Relaxed surfaces of Ca3Os4Si4 (I4/mmm)

Miller indices refer to the conventional cell with roughly a = 4.2 Å, c = 22.8 Å. A slab's termination, or an adsorbate's site, needn't be the most stable one. Unless it was free, the lattice is the bulk crystal's, which may come from another functional.

A (001) slab (3 Ca, 4 Os and 4 Si atoms), relaxed in r2SCAN:
11
Lattice="4.2177 0 0 0 4.2177 0 0 0 24.1931" pbc="T T F"
Ca 0 0 7.513
Si 2.109 2.109 8.576
Os 2.109 0 9.699
Os 0 2.109 9.699
Si 0 0 10.824
Ca 2.109 2.109 12.097
Si 0 0 13.369
Os 2.109 0 14.494
Os 0 2.109 14.494
Si 2.109 2.109 15.617
Ca 0 0 16.68

A (114) slab (12 Ca, 16 Os and 16 Si atoms), relaxed in r2SCAN:
44
Lattice="5.9647 0 0 2.9823 13.0408 0 0 0 25.0436" pbc="T T F"
Si 5.965 2.995 7.742
Ca 2.982 4.032 7.712
Si 2.982 10.428 8.262
Os 1.674 1.479 8.517
Os 4.291 1.479 8.517
Ca 5.965 11.667 8.537
Os 4.652 8.871 8.826
Os 7.278 8.871 8.826
Ca 5.965 6.155 8.889
Si 2.982 12.846 9.139
Si 2.982 7.179 9.415
Si 2.982 1.878 10.46
Si 5.965 9.26 10.746
Ca 5.965 2.698 10.757
Os 1.476 0.08 11.04
Os 4.489 0.08 11.04
Os 4.462 7.494 11.317
Os 7.467 7.494 11.317
Ca 2.982 10.337 11.279
Ca 2.982 4.883 11.606
Si 5.965 11.469 11.879
Si 5.965 5.805 12.134
Si 5.965 0.415 12.909
Si 2.982 7.792 13.165
Ca 2.982 1.338 13.437
Os 4.485 11.767 13.727
Os 7.445 11.767 13.727
Ca 5.965 8.924 13.765
Os 1.476 6.14 14.004
Os 4.489 6.14 14.004
Ca 5.965 3.522 14.287
Si 2.982 10.002 14.297
Si 2.982 4.342 14.583
Si 5.965 12.082 15.629
Si 5.965 6.416 15.905
Ca 5.965 0.065 16.154
Os 4.295 10.39 16.218
Os 7.634 10.39 16.218
Os 1.674 4.742 16.527
Os 4.291 4.741 16.527
Ca 2.982 7.594 16.507
Si 5.965 8.833 16.781
Ca 2.982 2.189 17.332
Si 5.965 3.226 17.302

A (217) slab (21 Ca, 28 Os and 28 Si atoms), relaxed in r2SCAN:
77
Lattice="9.431 0 0 0.9431 13.3442 0 0 0 25.7636" pbc="T T F"
Ca 1.983 7.959 7.564
Os 7.912 2.669 7.763
Si 5.715 3.56 7.891
Os 9.797 10.409 7.904
Si 7.646 11.495 7.894
Ca 8.449 5.323 8.018
Ca 10.357 13.319 8.011
Si 4.657 9.28 8.295
Si 2.69 1.551 8.386
Os 0.866 2.965 8.55
Os 2.767 10.64 8.578
Os 3.75 3.449 9.156
Ca 7.608 8.869 9.205
Os 5.691 11.201 9.172
Si 1.883 4.996 9.352
Si 3.786 12.654 9.413
Ca 5.672 0.863 9.572
Ca 4.761 6.285 9.635
Si 8.509 2.423 10.002
Os 6.621 3.884 10.049
Si 0.966 10.138 10.129
Os 8.506 11.679 10.09
Os 9.466 4.42 10.847
Os 1.908 12.206 10.887
Si 7.568 5.87 11.027
Si 8.491 0.254 11.176
Ca 3.795 9.822 11.229
Ca 1.886 1.849 11.376
Si 4.686 3.424 11.377
Ca 0.946 7.261 11.354
Si 6.587 11.192 11.422
Os 2.819 4.895 11.598
Os 4.712 12.675 11.644
Os 5.657 5.37 12.399
Os 7.522 13.126 12.506
Si 4.696 1.24 12.726
Si 3.76 6.804 12.685
Ca 9.385 10.762 12.848
Ca 7.545 2.799 12.882
Ca 6.648 8.181 12.915
Si 0.963 4.359 13.038
Si 2.841 12.139 13.079
Os 8.51 5.817 13.257
Os 9.433 0.229 13.365
Os 1.89 6.269 14.12
Os 2.84 0.704 14.165
Si 9.446 7.752 14.342
Si 0.973 2.174 14.387
Ca 3.773 3.749 14.388
Ca 5.656 11.682 14.41
Ca 2.807 9.121 14.535
Si 6.599 5.345 14.587
Si 8.464 13.073 14.736
Os 5.623 1.178 14.917
Os 4.693 6.737 14.876
Si 5.636 8.805 15.635
Os 8.469 1.715 15.714
Os 7.526 7.264 15.674
Si 6.581 3.176 15.761
Ca 1.84 12.658 16.128
Ca 9.418 4.736 16.192
Si 3.775 0.603 16.411
Si 2.815 6.29 16.35
Os 1.908 2.149 16.607
Os 0.911 7.743 16.592
Ca 8.424 10.074 16.559
Os 4.793 2.634 17.214
Os 3.835 8.303 17.185
Si 2.969 4.048 17.378
Si 1.944 9.663 17.469
Ca 6.641 0.276 17.745
Ca 5.676 5.624 17.752
Si 9.375 2.039 17.872
Si 8.386 7.448 17.87
Os 6.236 8.534 17.859
Os 7.178 2.93 18
Ca 4.619 10.984 18.199

A (215) slab (18 Ca, 24 Os and 24 Si atoms), relaxed in r2SCAN:
66
Lattice="9.431 0 0 -4.7155 12.5189 0 0 0 25.5429" pbc="T T F"
Ca -0.009 10.032 7.384
Os -1.515 12.496 7.937
Si 1.04 1.021 8.073
Si 2.748 11.292 8.165
Ca 3.736 2.866 8.439
Os 5.594 0.095 8.628
Os 2.245 5.634 8.554
Si 0.088 6.744 8.811
Ca -3.687 10.689 8.903
Si 6.466 4.386 8.994
Ca 2.857 8.26 9.2
Os 8.514 0.562 9.287
Os 4.63 5.761 9.341
Si 6.618 1.991 9.704
Os -1.867 6.151 10.021
Ca 0.005 3.541 10.078
Si -0.925 11.904 10.106
Os 1.887 0.899 10.27
Si 5.687 7.611 10.465
Si 2.831 5.014 10.715
Os 0.962 6.462 10.98
Os 4.727 1.359 11.097
Ca -0.921 8.891 11.06
Ca 1.894 11.467 11.162
Si -0.033 0.257 11.515
Si 2.805 2.693 11.559
Os 3.805 6.871 11.839
Os 7.54 1.722 11.929
Ca 5.677 4.263 11.951
Si -0.952 5.777 12.244
Si 1.889 8.242 12.286
Os 6.624 7.211 12.684
Ca 4.764 9.605 12.65
Os 0.921 2.025 12.859
Ca -1.935 12.15 12.893
Si 5.656 0.994 13.257
Si -0.934 3.459 13.299
Ca 1.868 4.973 13.592
Os 0.005 7.514 13.614
Os 3.74 2.365 13.704
Si 4.74 6.543 13.984
Si -1.853 8.979 14.028
Os 2.818 7.877 14.446
Ca 0.935 10.288 14.381
Ca 8.466 0.345 14.483
Os 6.583 2.774 14.563
Si 4.714 4.222 14.828
Si 1.857 1.626 15.078
Os 5.658 8.337 15.273
Si 3.754 9.851 15.437
Os -0.02 3.085 15.522
Ca -1.891 5.695 15.465
Si 0.927 7.245 15.839
Os 2.915 3.475 16.202
Ca 4.687 0.976 16.343
Os -0.969 8.674 16.256
Si 1.078 4.85 16.549
Ca -2.915 11.066 16.64
Si 7.456 2.492 16.732
Os 1.951 9.142 16.915
Os 5.299 3.603 16.989
Ca 3.809 6.37 17.104
Si 0.081 10.463 17.378
Si -2.926 8.215 17.47
Os 4.344 9.259 17.606
Ca 2.838 11.723 18.159

A (219) slab (21 Ca, 28 Os and 28 Si atoms), relaxed in r2SCAN:
77
Lattice="9.431 0 0 -2.8293 14.3712 0 0 0 25.4598" pbc="T T F"
Ca 6.623 14.117 7.594
Os 6.027 11.465 7.66
Si 3.837 12.357 7.67
Ca 8.533 3.641 8.201
Ca 7.515 8.852 8.255
Si 4.763 7.069 8.395
Si 0.813 10.404 8.429
Os -1.015 11.816 8.412
Os 6.929 6.031 8.496
Si 1.79 4.913 9.037
Os 1.883 12.379 8.959
Si 0.009 13.888 8.99
Ca 5.699 0.828 9.052
Os -0.095 6.298 9.169
Os 2.836 6.891 9.73
Ca 3.775 9.913 9.717
Ca 4.766 4.539 9.811
Si 0.946 8.366 9.784
Os 4.742 12.948 9.772
Si 6.626 11.496 9.923
Si 8.517 0.67 10.484
Os -1.846 13.586 10.5
Ca 1.895 2.124 10.554
Os 5.639 7.47 10.56
Si 7.53 5.969 10.741
Si 2.813 12.661 11.162
Os 0.942 14.145 11.182
Os -0.941 8.094 11.294
Si 6.578 9.506 11.384
Ca -0.001 11.108 11.363
Os 6.614 0.357 11.906
Si 4.723 1.82 11.97
Ca 0.886 5.788 11.97
Si 3.727 7.164 11.962
Os 1.863 8.655 11.992
Ca 7.582 3.206 12.052
Os 0.041 0.925 12.683
Ca 5.659 12.254 12.73
Si -0.918 13.816 12.678
Os 4.675 9.213 12.776
Si 2.804 10.692 12.782
Ca 6.564 6.931 13.407
Os 2.853 1.483 13.467
Si 0.988 2.973 13.498
Ca 3.83 4.349 13.49
Si -0.007 8.317 13.49
Os -1.899 9.78 13.553
Si 7.568 0.631 14.076
Ca 1.887 13.401 14.097
Os 5.656 2.044 14.166
Os 0.944 10.364 14.278
Si -0.927 11.848 14.298
Si 6.617 4.168 14.719
Os 8.507 2.667 14.9
Ca 2.82 8.014 14.906
Si 5.629 9.467 14.976
Os 3.733 10.923 14.96
Si 4.692 13.013 15.536
Ca -0.051 5.598 15.649
Ca 0.94 0.225 15.742
Si 3.769 1.771 15.675
Os 1.879 3.247 15.73
Os 6.575 11.561 15.688
Os 4.81 3.839 16.291
Si 2.926 5.224 16.423
Ca -0.983 9.31 16.408
Si 1.877 10.621 16.47
Os 0.003 12.13 16.501
Os 7.217 4.107 16.964
Os 2.901 12.692 17.048
Si 1.074 14.105 17.031
Si -0.047 3.068 17.065
Ca 6.631 1.286 17.204
Ca 5.613 6.496 17.259
Si -1.951 12.152 17.79
Os 5.29 13.043 17.8
Ca 4.695 10.391 17.866

A (100) slab (15 Ca, 20 Os and 20 Si atoms), relaxed in r2SCAN:
55
Lattice="4.2177 0 0 0 23.1936 0 0 0 23.4553" pbc="T T F"
Ca 0 7.146 7.292
Ca 0 16.048 7.292
Ca 0 0 7.507
Si 0 10.331 7.505
Si 0 12.862 7.505
Si 0 3.551 7.558
Os 2.109 9.25 7.625
Os 2.109 13.944 7.625
Si 0 19.643 7.558
Os 2.109 2.501 7.66
Os 2.109 20.692 7.66
Ca 2.109 4.648 9.59
Si 2.109 8.03 9.616
Os 0 9.19 9.63
Ca 2.109 11.597 9.636
Os 0 14.004 9.63
Si 2.109 15.164 9.616
Ca 2.109 18.545 9.59
Si 2.109 1.256 9.659
Os 0 2.412 9.656
Os 0 20.782 9.656
Si 2.109 21.937 9.659
Ca 0 0 11.728
Os 2.109 2.44 11.728
Si 0 3.617 11.728
Ca 0 6.998 11.728
Os 2.109 9.176 11.728
Si 0 10.327 11.728
Si 0 12.867 11.728
Os 2.109 14.018 11.728
Ca 0 16.196 11.728
Si 0 19.577 11.728
Os 2.109 20.754 11.728
Si 2.109 1.256 13.796
Os 0 2.412 13.8
Si 2.109 8.03 13.839
Os 0 9.19 13.826
Ca 2.109 11.597 13.819
Os 0 14.004 13.826
Si 2.109 15.164 13.839
Os 0 20.782 13.8
Si 2.109 21.937 13.796
Ca 2.109 4.648 13.865
Ca 2.109 18.545 13.865
Os 2.109 2.501 15.795
Os 2.109 9.25 15.831
Os 2.109 13.944 15.831
Os 2.109 20.692 15.795
Ca 0 0 15.949
Si 0 3.551 15.897
Si 0 19.643 15.897
Si 0 10.331 15.95
Si 0 12.862 15.95
Ca 0 7.146 16.163
Ca 0 16.048 16.163

A (116) slab (15 Ca, 20 Os and 20 Si atoms), relaxed in r2SCAN:
55
Lattice="5.9647 0 0 0 14.647 0 0 0 26.0209" pbc="T T F"
Ca 2.982 3.874 7.677
Si 0 8.082 7.83
Os 1.668 6.458 8.114
Os 4.296 6.458 8.114
Ca 2.982 9.217 8.307
Si 0 13.606 8.296
Si 0 4.742 8.418
Ca 2.982 14.569 8.559
Os 1.663 11.97 8.779
Os 4.302 11.97 8.779
Si 0 10.233 9.121
Ca 0 1.929 9.984
Si 2.982 6.426 10.084
Os 1.478 4.589 10.29
Os 4.487 4.589 10.29
Si 2.982 2.747 10.684
Ca 0 7.37 10.796
Si 2.982 12.035 10.754
Os 1.477 10.16 11.036
Os 4.487 10.16 11.036
Ca 0 12.783 11.204
Si 2.982 8.389 11.578
Si 0 4.537 12.168
Ca 2.982 0.099 12.438
Os 1.494 2.717 12.581
Os 4.47 2.717 12.581
Si 0 10.163 12.937
Ca 2.982 5.538 13.01
Si 0 0.914 13.084
Os 1.494 8.359 13.44
Os 4.47 8.359 13.44
Ca 2.982 10.977 13.583
Si 0 6.539 13.853
Si 2.982 2.687 14.443
Ca 0 12.941 14.817
Os 1.477 0.916 14.985
Os 4.487 0.916 14.985
Ca 0 3.707 15.225
Si 2.982 8.329 15.337
Si 2.982 13.689 15.267
Os 1.478 6.488 15.731
Os 4.487 6.488 15.731
Si 2.982 4.651 15.937
Ca 0 9.148 16.037
Si 0 0.844 16.9
Os 1.663 13.754 17.242
Os 4.302 13.754 17.242
Ca 2.982 11.155 17.462
Si 0 6.334 17.603
Ca 2.982 1.86 17.714
Si 0 12.117 17.724
Os 1.668 4.618 17.907
Os 4.296 4.618 17.907
Si 0 2.994 18.191
Ca 2.982 7.203 18.344

A (3 1 10) slab (27 Ca, 36 Os and 36 Si atoms), relaxed in r2SCAN:
99
Lattice="13.3374 0 0 0 13.3775 0 0 0 25.5016" pbc="T T F"
Si 0.174 9.248 7.531
Os 2.4 8.509 7.728
Si 1.533 3.962 7.795
Ca 5.516 0.651 7.873
Ca 2.679 11.215 8.014
Os 3.67 2.974 8.056
Ca 4.025 5.918 8.235
Si 9.276 9.828 8.638
Os 11.472 9.11 8.651
Os 4.594 8.996 8.814
Os 12.817 3.707 8.908
Si 10.628 4.55 8.878
Si 6.493 7.681 8.914
Si 7.88 2.145 9.024
Os 5.896 3.394 9.076
Ca 12 11.748 9.057
Ca 1.413 1.393 9.165
Ca 13.335 6.571 9.247
Si 5.341 11.123 9.688
Os 0.74 9.634 9.82
Os 7.267 9.67 9.759
Os 8.637 4.129 10.004
Si 6.669 5.479 10.01
Si 2.701 8.326 10.045
Ca 10.719 1.941 10.12
Os 2.057 4.211 10.106
Ca 8.031 12.589 10.302
Si 3.982 2.801 10.373
Ca 9.338 7.213 10.414
Si 1.355 11.728 10.816
Si 12.035 9.011 10.926
Os 9.992 10.296 10.865
Os 3.373 10.425 10.943
Os 11.319 4.811 11.143
Si 0.036 3.563 11.185
Si 2.682 6.192 11.249
Os 4.688 4.917 11.267
Ca 4.047 13.299 11.505
Ca 5.332 7.986 11.778
Ca 6.605 2.664 11.904
Si 10.669 12.346 11.924
Os 12.683 11.041 11.966
Si 7.982 9.718 12.059
Os 6.004 11.061 12.058
Si 9.301 4.224 12.318
Os 0.668 5.534 12.349
Os 7.321 5.573 12.337
Si 11.997 6.833 12.265
Ca 0.002 0.578 12.529
Ca 1.334 8.643 12.751
Ca 2.665 3.331 12.972
Si 4.008 10.454 13.237
Os 8.684 11.713 13.165
Os 1.999 11.753 13.153
Si 6.704 13.063 13.184
Os 10.001 6.226 13.444
Si 8.023 7.569 13.443
Os 3.322 6.246 13.536
Ca 9.4 1.246 13.598
Si 5.336 4.941 13.577
Ca 10.673 9.301 13.724
Ca 11.958 3.988 13.996
Os 11.317 12.369 14.235
Si 2.632 0.346 14.317
Si 13.323 11.095 14.252
Os 4.685 12.475 14.359
Os 12.632 6.862 14.559
Os 6.013 6.99 14.636
Si 3.97 8.275 14.576
Si 1.313 5.559 14.685
Si 12.023 1.109 15.129
Ca 6.666 10.074 15.088
Ca 7.973 4.697 15.2
Ca 5.286 1.968 15.382
Os 0.61 13.076 15.395
Si 13.304 8.961 15.456
Si 9.336 11.808 15.492
Os 7.368 13.158 15.497
Os 8.738 7.616 15.743
Os 1.927 7.652 15.681
Si 10.664 6.163 15.814
Ca 1.254 2.516 16.336
Ca 2.67 10.715 16.255
Os 10.109 0.516 16.426
Ca 4.005 5.539 16.444
Si 8.125 1.764 16.478
Os 3.188 0.202 16.594
Si 9.512 9.605 16.588
Si 5.377 12.737 16.623
Os 11.411 8.291 16.688
Si 6.729 7.459 16.864
Os 4.533 8.177 16.851
Ca 11.98 11.368 17.267
Os 12.335 0.935 17.446
Ca 13.326 6.071 17.488
Ca 10.489 3.258 17.629
Si 1.134 13.324 17.706
Os 0.268 8.778 17.774
Si 2.493 8.038 17.97

A (213) slab (18 Ca, 24 Os and 24 Si atoms), relaxed in r2SCAN with the first 24 atoms held:
66
Lattice="9.431 0 0 -0.9431 11.937 0 0 0 25.8438" pbc="T T F"
Ca 4.715 5.574 11.004
Ca 1.886 0.894 11.175
Ca 7.545 8.152 11.346
Os 0 3.445 11.523
Os 5.659 10.504 11.743
Si 4.715 2.355 11.789
Si 0.943 9.393 12.014
Si 7.545 4.779 12.169
Os 2.829 3.668 12.44
Si 3.772 11.817 12.393
Os 8.488 10.728 12.659
Ca 0.943 6.021 12.836
Ca 7.545 1.341 13.007
Ca 3.772 8.599 13.178
Os 5.659 3.892 13.356
Si 0.943 2.802 13.622
Os 1.886 10.951 13.575
Si 6.602 9.84 13.846
Si 3.772 5.226 14.001
Si 0.943 0.328 14.225
Os 8.488 4.115 14.272
Os 4.715 11.175 14.491
Ca 6.602 6.468 14.669
Ca 3.772 1.788 14.84
Ca 5.62 7.258 7.584
Ca 8.389 11.91 7.699
Os 7.882 2.735 8.076
Si 2.687 1.454 8.314
Si 8.369 8.507 8.422
Os 4.075 9.666 8.37
Si 5.741 3.821 8.517
Si 2.005 10.92 8.704
Os 0.846 2.747 8.871
Os 6.492 9.766 9.014
Ca 8.518 5.233 9.113
Ca 1.94 7.799 9.139
Ca 5.658 0.564 9.265
Os 3.779 3.043 9.625
Os 0.05 10.041 9.84
Si 8.478 1.807 10.121
Si 1.886 4.385 10.302
Si 4.709 8.768 10.384
Os 6.618 3.208 10.619
Si 7.545 11.322 10.552
Os 2.828 10.244 10.83
Ca 0.013 9.009 14.968
Os 1.876 4.367 15.18
Os 7.516 11.394 15.41
Si 6.595 3.289 15.494
Si 0.001 5.886 15.606
Si 2.833 10.203 15.703
Si 6.607 0.9 15.901
Os 4.685 4.57 16.162
Os 0.932 11.546 16.372
Ca -0.003 2.115 16.776
Os 7.662 4.9 16.941
Ca 2.792 6.803 16.856
Ca 5.623 9.319 16.902
Os 3.911 11.79 17.114
Si 2.743 3.672 17.287
Si 8.437 10.672 17.473
Si 3.036 1.195 17.642
Os 0.646 4.924 17.607
Si 5.765 6.108 17.586
Os 6.328 11.808 17.874
Ca 8.531 7.356 18.419

A (316) slab (27 Ca, 36 Os and 36 Si atoms), relaxed in r2SCAN:
99
Lattice="13.3374 0 0 -5.335 12.2677 0 0 0 25.9372" pbc="T T F"
Ca 3.81 5.456 7.41
Si 7.86 2.377 7.727
Os 6.016 3.715 7.998
Os -0.317 3.861 7.979
Si 10.756 4.587 7.986
Ca 6.697 8.809 7.999
Ca 1.261 1.116 8.094
Si 0.031 9.699 8.064
Si 8.108 0.031 8.446
Os -1.944 10.84 8.433
Os 4.903 11.105 8.507
Ca -0.033 6.541 8.731
Si 3.979 2.835 8.839
Os 8.671 4.174 8.982
Os 1.937 4.087 9.102
Si -4.119 10.26 9.097
Ca 10.696 1.723 9.173
Si 6.674 5.603 9.193
Ca 2.774 9.256 9.154
Os 0.735 11.469 9.413
Os 7.187 11.418 9.476
Si 4.016 0.468 9.644
Ca 9.407 6.934 9.998
Si -0.012 3.258 10.199
Os 4.667 4.66 10.249
Os -1.979 4.591 10.267
Si 2.681 5.968 10.443
Ca 6.642 2.133 10.556
Si 5.295 10.474 10.689
Os -3.362 11.888 10.701
Os 3.343 11.88 10.718
Ca -1.321 9.614 10.836
Si -0.016 0.894 10.973
Si 9.325 3.795 11.265
Ca 5.327 7.394 11.393
Os 0.698 5.102 11.504
Os 7.344 5.124 11.47
Si -1.316 6.406 11.685
Si 1.329 11.046 11.705
Ca 2.693 2.555 11.769
Os 4.653 0.098 11.928
Os 11.314 0.101 11.991
Ca 8.015 10.073 12.021
Si 9.311 1.401 12.175
Si 5.343 4.262 12.503
Ca 1.415 7.86 12.545
Os 3.342 5.546 12.736
Os 10.016 5.572 12.706
Ca 12.004 3.045 12.969
Si 8.015 6.872 12.971
Si -2.68 11.486 12.967
Os 0.654 0.518 13.232
Os 7.328 0.544 13.201
Si 5.327 1.828 13.434
Ca 3.92 10.497 13.392
Si 1.359 4.689 13.762
Os -0.645 5.989 13.946
Ca -2.68 8.285 13.916
Os 6.017 5.992 14.01
Ca 7.977 3.535 14.168
Si 4.006 7.312 14.232
Si 6.651 11.952 14.253
Os 9.972 0.989 14.433
Os 3.326 0.966 14.467
Ca 0.008 10.964 14.544
Si 1.344 2.295 14.672
Si 10.686 5.196 14.964
Ca 6.656 8.744 15.101
Os 1.992 6.478 15.219
Os 8.697 6.47 15.236
Si 0.04 7.884 15.248
Ca 4.028 3.957 15.381
Si 7.989 0.122 15.494
Os 6.003 1.43 15.688
Os 12.649 1.499 15.67
Si 10.682 2.832 15.738
Ca -4.072 11.423 15.939
Si 6.654 5.622 16.293
Os -1.852 6.94 16.461
Os 4.6 6.888 16.524
Si 3.995 0.487 16.744
Os 8.733 2.004 16.835
Ca -0.026 4.368 16.764
Si 9.454 8.098 16.84
Ca 2.561 9.102 16.783
Os 1.999 1.916 16.955
Si 6.691 3.255 17.098
Ca 5.368 11.817 17.206
Os 0.432 7.253 17.43
Si 2.562 6.059 17.491
Os 7.279 7.518 17.504
Ca 9.409 4.974 17.844
Os 4.654 2.375 17.94
Si 5.304 8.659 17.873
Ca -1.362 9.549 17.938
Si -0.086 1.504 17.951
Os 10.987 2.229 17.958
Si 2.81 3.713 18.211
Ca 6.86 0.634 18.527
